Relaxed structures: Pm-3m CoGa(110) on Im-3m W(110)

6 cells of CoGa(110) on 9 of W(110), with [001] along [1-15]; the film is strained by −3.5% and −3.5% in the plane and +2.7% along its normal. The learned potential PET-MAD placed the film on the substrate, for up to three pairs of terminations. DFT then relaxed up to 6 Å on each side of the interface, with the rest of the substrate held and the rest of the film rigid, and the same atoms of each slab alone.

The interface (36 Co, 36 Ga and 54 W atoms), relaxed in r2SCAN+rVV10:
126
Lattice="-2.7356 -7.7376 0 8.2069 0 0 0 0 38.4" pbc="T T F"
W -1.823 -6.445 7.271
W 0.913 -6.445 7.271
W 3.648 -6.445 7.271
W 0.001 -3.866 7.271
W 2.737 -3.866 7.271
W 5.472 -3.866 7.271
W 1.825 -1.287 7.271
W 4.56 -1.287 7.271
W 7.296 -1.287 7.271
W -2.734 -7.736 9.422
W 0.001 -7.736 9.422
W 2.737 -7.736 9.422
W -0.911 -5.157 9.422
W 1.825 -5.157 9.422
W 4.561 -5.157 9.422
W 0.913 -2.578 9.422
W 3.649 -2.578 9.422
W 6.384 -2.578 9.422
W -1.824 -6.448 11.65
W 0.912 -6.448 11.65
W 3.647 -6.448 11.65
W 0 -3.869 11.65
W 2.736 -3.869 11.65
W 5.471 -3.869 11.65
W 1.824 -1.29 11.65
W 4.559 -1.29 11.65
W 7.295 -1.29 11.65
W -0.91 -5.159 13.885
W 1.826 -5.16 13.886
W 4.56 -5.161 13.884
W 0.91 -2.578 13.886
W 3.645 -2.579 13.885
W 6.382 -2.576 13.884
W 0.006 0 13.883
W 2.736 0 13.892
W 5.465 0 13.883
W 0.909 -6.454 16.137
W 3.652 -6.45 16.107
W -1.805 -6.445 16.116
W 0.006 -3.865 16.102
W 2.73 -3.872 16.102
W 5.472 -3.869 16.11
W 1.827 -1.283 16.137
W 4.541 -1.292 16.116
W 7.291 -1.286 16.107
W -2.721 -7.73 18.336
W 1.882 -5.187 18.318
W 4.602 -5.175 18.299
W 0.854 -2.55 18.319
W 6.341 -2.562 18.299
W 5.456 -0.007 18.336
W -0.858 -5.073 18.363
W 3.594 -2.664 18.363
W 2.735 0 18.416
Co -1.488 -5.943 20.539
Ga 5.472 -3.867 20.517
Co 4.226 -1.79 20.537
Co 2.187 -7.027 20.634
Ga 4.466 -6.505 20.597
Co 3.174 -4.526 20.581
Co -0.436 -3.207 20.581
Ga 6.479 -1.228 20.596
Co 0.552 -0.705 20.634
Ga 0.802 -5.16 20.689
Ga 1.935 -2.572 20.688
Ga 0.001 -7.735 20.945
Ga -0.933 -4.51 22.648
Ga 3.671 -3.223 22.647
Co 4.105 -7.735 22.706
Ga -1.837 -7.099 22.733
Ga 2.74 -5.787 22.692
Co 5.018 -5.157 22.693
Co 1.369 -3.866 22.738
Co 5.927 -2.575 22.693
Ga -0.002 -1.946 22.692
Ga 4.575 -0.634 22.733
Co 0.452 -6.412 22.827
Co 2.286 -1.321 22.827
Ga 0.001 -7.735 24.809
Co 2.29 -7.085 24.778
Ga 4.564 -6.441 24.767
Co -1.367 -5.792 24.772
Ga 0.917 -5.141 24.8
Co 3.2 -4.51 24.762
Ga 5.473 -3.866 24.756
Co -0.462 -3.222 24.762
Ga 1.821 -2.592 24.8
Co 4.106 -1.941 24.772
Ga 6.381 -1.292 24.767
Co 0.448 -0.647 24.779
Co 4.105 -7.735 26.812
Ga -1.822 -7.09 26.843
Co 0.457 -6.446 26.812
Ga 2.737 -5.8 26.843
Co 5.017 -5.156 26.812
Ga -0.91 -4.511 26.843
Co 1.369 -3.867 26.812
Ga 3.649 -3.221 26.843
Co 5.929 -2.577 26.812
Ga 0.002 -1.932 26.843
Co 2.281 -1.287 26.812
Ga 4.561 -0.642 26.843
Co 2.28 -7.091 28.843
Co -1.368 -5.801 28.843
Co 3.191 -4.512 28.843
Co -0.456 -3.222 28.843
Co 4.103 -1.933 28.843
Co 0.456 -0.643 28.843
Ga 0 -7.734 28.878
Ga 4.559 -6.445 28.878
Ga 0.912 -5.155 28.878
Ga 5.471 -3.865 28.878
Ga 1.824 -2.576 28.878
Ga 6.383 -1.286 28.878
Co 4.103 -7.732 30.801
Co 0.456 -6.443 30.801
Co 5.015 -5.153 30.801
Co 1.367 -3.864 30.801
Co 5.927 -2.574 30.801
Co 2.279 -1.284 30.801
Ga -1.824 -7.086 31.171
Ga 2.736 -5.797 31.171
Ga -0.912 -4.507 31.171
Ga 3.648 -3.218 31.171
Ga 0 -1.928 31.171
Ga 4.559 -0.638 31.171

The strained slab of Pm-3m CoGa(110) alone (36 Co and 36 Ga atoms), relaxed in r2SCAN+rVV10:
72
Lattice="-2.7356 -7.7376 0 8.2069 0 0 0 0 24" pbc="T T F"
Ga 0.004 -7.733 6.605
Ga 4.563 -6.444 6.607
Ga 0.916 -5.154 6.606
Ga 5.475 -3.864 6.605
Ga 1.828 -2.575 6.607
Ga 6.387 -1.285 6.606
Co 2.283 -7.089 6.997
Co -1.364 -5.799 6.997
Co 3.195 -4.509 6.997
Co -0.452 -3.22 6.997
Co 4.107 -1.93 6.997
Co 0.46 -0.64 6.997
Ga -1.82 -7.089 8.919
Ga 2.74 -5.8 8.919
Ga -0.908 -4.51 8.919
Ga 3.652 -3.22 8.919
Ga 0.004 -1.931 8.919
Ga 4.563 -0.641 8.919
Co 4.108 -7.734 8.953
Co 0.46 -6.444 8.954
Co 5.019 -5.155 8.953
Co 1.372 -3.865 8.953
Co 5.931 -2.576 8.953
Co 2.284 -1.286 8.953
Ga 0.005 -7.734 10.958
Co 2.284 -7.089 10.992
Ga 4.564 -6.445 10.957
Co -1.363 -5.8 10.992
Ga 0.917 -5.155 10.958
Co 3.196 -4.51 10.991
Ga 5.476 -3.865 10.957
Co -0.451 -3.221 10.992
Ga 1.829 -2.576 10.957
Co 4.108 -1.931 10.992
Ga 6.388 -1.286 10.958
Co 0.461 -0.642 10.992
Co 4.109 -7.735 13.006
Ga -1.818 -7.089 13.036
Co 0.461 -6.445 13.006
Ga 2.741 -5.8 13.036
Co 5.021 -5.156 13.006
Ga -0.906 -4.51 13.036
Co 1.373 -3.866 13.006
Ga 3.653 -3.221 13.036
Co 5.933 -2.576 13.006
Ga 0.006 -1.931 13.036
Co 2.285 -1.287 13.006
Ga 4.565 -0.642 13.036
Co 2.284 -7.09 15.037
Co -1.364 -5.801 15.037
Co 3.196 -4.511 15.037
Co -0.452 -3.222 15.037
Co 4.107 -1.932 15.037
Co 0.46 -0.642 15.037
Ga 0.004 -7.734 15.071
Ga 4.563 -6.444 15.071
Ga 0.916 -5.154 15.071
Ga 5.475 -3.865 15.071
Ga 1.828 -2.575 15.071
Ga 6.387 -1.286 15.071
Co 4.107 -7.732 16.995
Co 0.46 -6.442 16.995
Co 5.019 -5.152 16.995
Co 1.371 -3.863 16.995
Co 5.931 -2.573 16.995
Co 2.283 -1.284 16.995
Ga -1.819 -7.086 17.364
Ga 2.74 -5.796 17.364
Ga -0.908 -4.507 17.364
Ga 3.652 -3.217 17.364
Ga 0.004 -1.927 17.364
Ga 4.564 -0.638 17.364
